Relaxed surfaces of AlCs3Cu2Mo4O16 (I-42d)

Miller indices refer to the conventional cell with roughly a = 12.2 Å, c = 12.3 Å. A slab's termination, or an adsorbate's site, needn't be the most stable one. Unless it was free, the lattice is the bulk crystal's, which may come from another functional.

A (110) slab (2 Al, 6 Cs, 4 Cu, 8 Mo and 32 O atoms), relaxed in r2SCAN+U with the first 32 atoms held:
52
Lattice="10.5911 0 0 -3.7183 9.9169 0 0 0 28.2657" pbc="T T F"
Mo 6.7 5.948 10.278
Cs 0 0 10.707
Al 3.436 4.958 10.707
O 5.186 4.976 10.736
O 2.839 6.603 10.677
Mo 3.217 8.362 11.135
O 8.142 2.272 11.292
Cs -0.193 5.639 11.689
O 7.306 6.72 11.703
O 2.785 1.191 11.784
O 1.79 9.195 11.752
Cu -0.178 9.298 11.796
O 2.836 4.144 12.134
O 4.526 8.422 12.317
Mo 2.266 2.518 12.825
O 0.537 2.524 12.884
O 5.833 2.524 12.882
Mo 7.562 2.518 12.94
O -0.769 8.422 13.448
O 8.131 4.144 13.631
O 8.081 1.191 13.982
O 7.085 9.195 14.014
Cu 5.118 9.298 13.969
Cs 5.103 5.639 14.077
O 2.011 6.72 14.063
O 2.847 2.272 14.473
Mo -2.078 8.362 14.631
O -0.11 4.976 15.029
Cs 5.296 0 15.059
Al -1.859 4.958 15.059
O -2.457 6.603 15.089
Mo 1.405 5.948 15.487
O 1.623 3.222 6.841
Mo 1.796 2.803 8.476
O 2.581 1.267 8.611
O 6.322 7.2 9.175
O 0.185 2.682 9.312
O 2.874 4.05 9.34
Cu -1.342 3.623 9.427
O 7.927 4.836 9.602
Cs 5.482 1.814 9.673
O 3.726 9.252 9.762
O -1.569 9.252 16.003
Cs 0.186 1.813 16.092
O 2.631 4.836 16.164
Cu 3.952 3.622 16.339
O 8.169 4.049 16.425
O 5.479 2.681 16.457
O 1.026 7.2 16.591
O 7.878 1.264 17.149
Mo 7.093 2.801 17.289
O 6.923 3.216 18.925

A (110) slab with CO added as an adsorbate (2 Al, 1 C, 6 Cs, 4 Cu, 8 Mo and 33 O atoms), relaxed in r2SCAN+U with the first 11 atoms held:
54
Lattice="10.5911 0 0 -3.7183 9.9169 0 0 0 28.2657" pbc="T T F"
O 1.623 3.222 6.841
Mo 1.796 2.803 8.476
O 2.581 1.267 8.611
O 6.322 7.2 9.175
O 0.185 2.682 9.312
O 2.874 4.05 9.34
Cu -1.342 3.623 9.427
O 7.927 4.836 9.601
Cs 5.482 1.814 9.672
O 3.726 9.252 9.762
Mo 6.7 5.948 10.278
Cs 6.832 9.878 10.524
Al 3.417 4.963 10.697
O 2.812 6.607 10.716
O 5.168 5.015 10.76
Mo 3.175 8.365 11.13
O 8.041 2.37 11.462
O 7.378 6.693 11.696
O 1.668 9.112 11.704
O 2.508 1.213 12.044
Cs -0.152 5.818 11.956
O 2.802 4.201 12.16
Cu 0.042 9.788 12.198
O 4.428 8.473 12.359
O 5.669 2.674 12.908
Mo 2.14 2.683 12.989
Mo 7.391 2.594 13.055
O 0.417 2.819 13.084
O -0.785 8.476 13.568
O 6.98 9.112 13.739
Cu 5.31 9.843 13.729
O 7.985 4.168 13.83
Cs 5.098 5.78 13.933
O 7.761 1.188 14.103
O 2.22 6.569 14.405
O 2.74 2.547 14.614
Mo -2.219 8.433 14.6
O -0.245 5.19 15.063
O 7.954 6.708 15.098
Al 8.606 5.086 15.202
Cs 5.027 0.323 15.55
Mo 1.256 6.034 15.745
O -1.927 9.43 15.973
Cs 0.046 2.036 16.31
O 5.356 3.276 16.565
Cu 3.717 4.003 16.666
O 8.187 4.278 16.672
O 0.789 7.412 16.658
O 2.136 4.851 16.768
O 7.514 1.563 17.362
Mo 6.921 3.183 17.485
C -0.263 9.611 18.634
O 6.73 3.6 19.119
O -0.915 9.012 19.329

A (110) slab with CO added as an adsorbate (2 Al, 1 C, 6 Cs, 4 Cu, 8 Mo and 33 O atoms), relaxed in r2SCAN+U with the first 11 atoms held:
54
Lattice="10.5911 0 0 -3.7183 9.9169 0 0 0 28.2657" pbc="T T F"
O 1.623 3.222 6.841
Mo 1.796 2.803 8.476
O 2.581 1.267 8.611
O 6.322 7.2 9.175
O 0.185 2.682 9.312
O 2.874 4.05 9.34
Cu -1.342 3.623 9.427
O 7.927 4.836 9.601
Cs 5.482 1.814 9.672
O 3.726 9.252 9.762
Mo 6.7 5.948 10.278
Cs 10.458 0.001 10.619
Al 3.427 4.975 10.671
O 2.819 6.615 10.674
O 5.173 4.997 10.764
Mo 3.143 8.366 11.117
O 8.189 2.371 11.287
O 1.598 9.081 11.618
O 7.366 6.697 11.7
Cs -0.167 5.87 11.891
O 2.479 1.261 11.972
O 2.81 4.221 12.138
Cu -0.015 9.806 12.088
O 4.342 8.48 12.404
O 5.939 2.405 12.943
Mo 7.675 2.517 12.944
Mo 2.081 2.717 12.92
O 0.36 2.887 12.98
O -0.898 8.507 13.416
O 8.106 4.161 13.69
O 6.894 9.238 13.699
O 8.307 1.179 13.904
Cs 5.085 5.397 13.938
Cu 4.942 9.171 14.193
O 2.276 6.472 14.402
Mo -2.316 8.452 14.47
O 2.666 2.565 14.55
O 7.859 6.713 14.935
Al 8.58 5.122 15.088
O -0.275 5.278 15.055
Cs 4.863 0.426 15.443
Mo 1.248 6.075 15.742
C 4.481 8.444 15.74
O -1.949 9.391 15.866
Cs -0.058 1.97 16.114
O 8.064 4.313 16.531
O 0.834 7.53 16.55
O 5.227 3.332 16.642
O 4.221 7.972 16.743
Cu 3.606 4.077 16.803
O 2.025 4.911 16.868
O 7.423 1.55 17.067
Mo 6.877 3.166 17.381
O 6.869 3.453 19.052

A (110) slab with CO added as an adsorbate (2 Al, 1 C, 6 Cs, 4 Cu, 8 Mo and 33 O atoms), relaxed in r2SCAN+U with the first 11 atoms held:
54
Lattice="10.5911 0 0 -3.7183 9.9169 0 0 0 28.2657" pbc="T T F"
O 1.623 3.222 6.841
Mo 1.796 2.803 8.476
O 2.581 1.267 8.611
O 6.322 7.2 9.175
O 0.185 2.682 9.312
O 2.874 4.05 9.34
Cu -1.342 3.623 9.427
O 7.927 4.836 9.601
Cs 5.482 1.814 9.672
O 3.726 9.252 9.762
Mo 6.7 5.948 10.278
Cs 6.861 9.875 10.506
O 2.758 6.606 10.618
Al 3.407 4.981 10.686
O 5.155 5.036 10.759
Mo 3.147 8.338 11.098
O 8.33 2.398 11.377
O 1.661 9.142 11.64
O 7.377 6.709 11.688
Cs -0.167 5.878 11.858
O 2.565 1.285 12.008
O 2.798 4.235 12.169
Cu 0.025 9.779 12.162
O 4.428 8.366 12.321
O 5.949 2.71 12.801
Mo 2.211 2.705 13.018
Mo 7.673 2.666 12.967
O 0.498 2.791 13.209
O -0.869 8.531 13.449
Cu 5.175 9.619 13.535
O 8.249 4.266 13.701
O 2.079 6.927 13.899
Cs 5.179 5.699 13.998
O 8.066 1.305 14.059
O 6.938 9.172 14.051
O 2.944 2.536 14.606
Mo -2.156 8.449 14.66
O -0.03 5.271 15.058
O -2.487 6.702 15.135
Al -1.766 5.101 15.152
Cs 5.239 0.287 15.314
Mo 1.543 6.205 15.391
O 2.832 5.123 15.952
O -1.674 9.402 16.01
Cs -0.236 1.684 16.22
O 5.436 3.446 16.151
Cu 3.477 3.332 16.479
O 8.333 4.181 16.533
O 1.276 7.477 16.514
O 7.326 1.571 17.222
Mo 6.869 3.247 17.224
C 2.885 2.502 17.926
O 6.502 3.742 18.808
O 2.51 1.998 18.875

A (110) slab with H2O added as an adsorbate (2 Al, 6 Cs, 4 Cu, 2 H, 8 Mo and 33 O atoms), relaxed in r2SCAN+U with the first 11 atoms held:
55
Lattice="10.5911 0 0 -3.7183 9.9169 0 0 0 28.2657" pbc="T T F"
O 1.623 3.222 6.841
Mo 1.796 2.803 8.476
O 2.581 1.267 8.611
O 6.322 7.2 9.175
O 0.185 2.682 9.312
O 2.874 4.05 9.34
Cu -1.342 3.623 9.427
O 7.927 4.836 9.601
Cs 5.482 1.814 9.672
O 3.726 9.252 9.762
Mo 6.7 5.948 10.278
Cs 6.747 9.914 10.608
Al 3.423 4.967 10.681
O 2.8 6.6 10.676
O 5.17 5.013 10.756
Mo 3.124 8.358 11.106
O 8.133 2.339 11.422
O 1.582 9.083 11.607
O 7.35 6.707 11.703
Cs -0.168 5.818 11.931
O 2.483 1.242 11.956
Cu -0.049 9.757 12.098
O 2.842 4.211 12.161
O 4.311 8.463 12.412
O 5.744 2.604 12.863
Mo 7.475 2.624 13.008
Mo 2.17 2.686 12.954
O 0.456 2.87 13.103
O -0.86 8.45 13.473
O 7.995 4.267 13.704
O 6.969 9.267 13.826
Cu 5.074 9.552 13.838
Cs 5.055 5.764 13.892
O 7.933 1.327 14.131
O 2.119 6.572 14.273
O 2.816 2.486 14.561
Mo -2.247 8.454 14.577
Al 8.538 5.122 15.144
O -0.313 5.241 15.113
O 7.859 6.736 15.083
Cs 5.075 0.142 15.271
Mo 1.269 6.014 15.68
O 4.573 9.106 16.028
O -1.81 9.398 15.95
Cs 0.052 1.958 16.108
H 8.036 0.004 16.53
O 5.334 2.976 16.484
Cu 3.716 3.773 16.457
O 8.045 4.211 16.541
O 2.217 4.768 16.552
O 0.959 7.371 16.682
H 4.815 8.455 16.693
O 7.628 1.427 17.301
Mo 6.902 3.019 17.373
O 6.673 3.474 18.989

A (110) slab (2 Al, 6 Cs, 4 Cu, 8 Mo and 32 O atoms), relaxed in r2SCAN+U with the first 11 atoms held:
52
Lattice="10.5911 0 0 -3.7183 9.9169 0 0 0 28.2657" pbc="T T F"
O 1.623 3.222 6.841
Mo 1.796 2.803 8.476
O 2.581 1.267 8.611
O 6.322 7.2 9.175
O 0.185 2.682 9.312
O 2.874 4.05 9.34
Cu -1.342 3.623 9.427
O 7.927 4.836 9.601
Cs 5.482 1.814 9.672
O 3.726 9.252 9.762
Mo 6.7 5.948 10.278
Cs 6.832 9.877 10.521
Al 3.418 4.96 10.698
O 2.821 6.607 10.723
O 5.17 5.013 10.759
Mo 3.178 8.367 11.133
O 8.054 2.365 11.45
O 7.374 6.693 11.697
O 1.666 9.111 11.7
O 2.5 1.211 12.041
Cs -0.15 5.819 11.953
O 2.805 4.193 12.16
Cu 0.045 9.799 12.181
O 4.428 8.488 12.365
O 5.683 2.68 12.893
Mo 7.406 2.603 13.042
Mo 2.143 2.679 12.993
O 0.421 2.82 13.104
O -0.784 8.469 13.556
O 6.99 9.136 13.747
Cu 5.313 9.852 13.726
O 8 4.188 13.799
Cs 5.101 5.789 13.923
O 7.776 1.21 14.106
O 2.217 6.565 14.37
O 2.758 2.534 14.612
Mo -2.21 8.437 14.597
O -0.247 5.21 15.067
O 7.947 6.715 15.098
Al 8.604 5.093 15.188
Cs 5.035 0.298 15.543
Mo 1.272 6.039 15.726
O -1.89 9.43 15.966
Cs 0.062 2.038 16.314
O 5.351 3.219 16.553
Cu 3.726 3.976 16.637
O 8.175 4.262 16.642
O 0.842 7.42 16.648
O 2.159 4.845 16.731
O 7.532 1.542 17.353
Mo 6.924 3.157 17.464
O 6.731 3.585 19.094
